Relaxed structures: Ge0.875Sn0.125/Si0.15625Ge0.84375 on Si0.5Ge0.5(001)

Each layer is strained to the substrate's lattice, and an alloy is one quasirandom cell.

A superlattice of the two layers (Ge83Si8Sn5), relaxed in r2SCAN:
96
Lattice="7.8362 0 0 0 7.8362 0 0 0 34.8023" pbc="T T T"
Ge 3.944 3.884 0.745
Ge 3.934 0.032 0.782
Ge 7.813 3.941 0.753
Ge 7.829 7.809 0.776
Ge 1.955 3.934 2.142
Ge 5.885 3.925 2.231
Ge 1.955 7.818 2.206
Ge 5.891 7.82 2.241
Ge 1.879 1.988 3.551
Ge 1.984 5.842 3.65
Ge 5.967 1.957 3.651
Ge 5.86 5.87 3.712
Ge 0.055 1.982 5.12
Sn 3.874 1.975 5.135
Ge 0.03 5.851 5.097
Ge 3.896 5.84 5.176
Ge 0.107 7.82 6.506
Ge 0.032 3.933 6.603
Ge 3.791 7.754 6.638
Ge 3.904 3.976 6.737
Sn 5.906 0.049 8.05
Ge 5.925 3.902 8.071
Ge 1.908 7.792 8.142
Ge 1.927 3.952 8.155
Ge 1.881 1.953 9.541
Ge 5.978 2.059 9.615
Ge 1.937 5.873 9.67
Sn 5.87 5.812 9.767
Ge 0.032 1.981 11.124
Sn 3.907 1.981 11.132
Ge 0.105 5.864 11.229
Ge 3.791 5.857 11.258
Ge 0.024 0.008 12.596
Ge 0.05 3.915 12.634
Ge 3.893 7.779 12.712
Ge 3.867 3.974 12.765
Ge 5.92 3.954 14.082
Ge 1.92 7.828 14.124
Ge 5.913 7.799 14.068
Ge 1.911 3.929 14.185
Ge 1.865 1.942 15.542
Ge 5.963 1.953 15.458
Ge 1.925 5.896 15.624
Ge 5.91 5.883 15.583
Ge 7.81 1.923 17.031
Sn 3.937 1.956 17.023
Ge 3.931 5.884 17.026
Ge 7.82 5.91 17.091
Si 7.817 0.016 18.483
Ge 7.82 3.898 18.472
Ge 3.929 4.004 18.552
Ge 3.933 7.752 18.56
Ge 1.936 3.927 19.927
Ge 1.911 7.828 19.905
Ge 5.922 0.016 19.952
Ge 5.896 3.904 19.967
Ge 1.976 1.955 21.354
Si 5.863 1.956 21.364
Ge 1.915 5.882 21.362
Ge 5.919 5.881 21.377
Si 3.942 1.955 22.728
Ge 3.914 5.881 22.745
Ge 7.812 1.959 22.779
Ge 0.002 5.877 22.852
Ge 3.921 3.888 24.15
Ge 3.921 0.03 24.151
Si 7.834 0.016 24.19
Si 7.835 3.903 24.189
Ge 1.939 0.011 25.576
Ge 5.899 0.006 25.579
Ge 1.934 3.907 25.58
Ge 5.903 3.911 25.584
Ge 1.948 1.956 27.024
Ge 5.889 1.956 27.024
Ge 1.95 5.88 27.016
Ge 5.888 5.88 27.016
Ge 3.918 1.959 28.433
Ge 3.922 5.875 28.441
Ge 0.002 1.932 28.477
Ge 7.834 5.903 28.486
Ge 3.92 0.007 29.868
Si 7.834 0.009 29.89
Ge 3.922 3.909 29.874
Ge 7.834 3.908 29.898
Ge 1.941 0.009 31.285
Ge 5.896 0.036 31.295
Ge 1.97 3.908 31.316
Ge 5.868 3.881 31.332
Si 5.857 1.946 32.745
Ge 1.969 5.884 32.721
Ge 5.869 5.888 32.701
Ge 1.984 1.95 32.761
Si 3.954 1.944 34.138
Ge 7.826 5.881 34.119
Ge 7.803 1.951 34.15
Ge 3.931 5.89 34.16
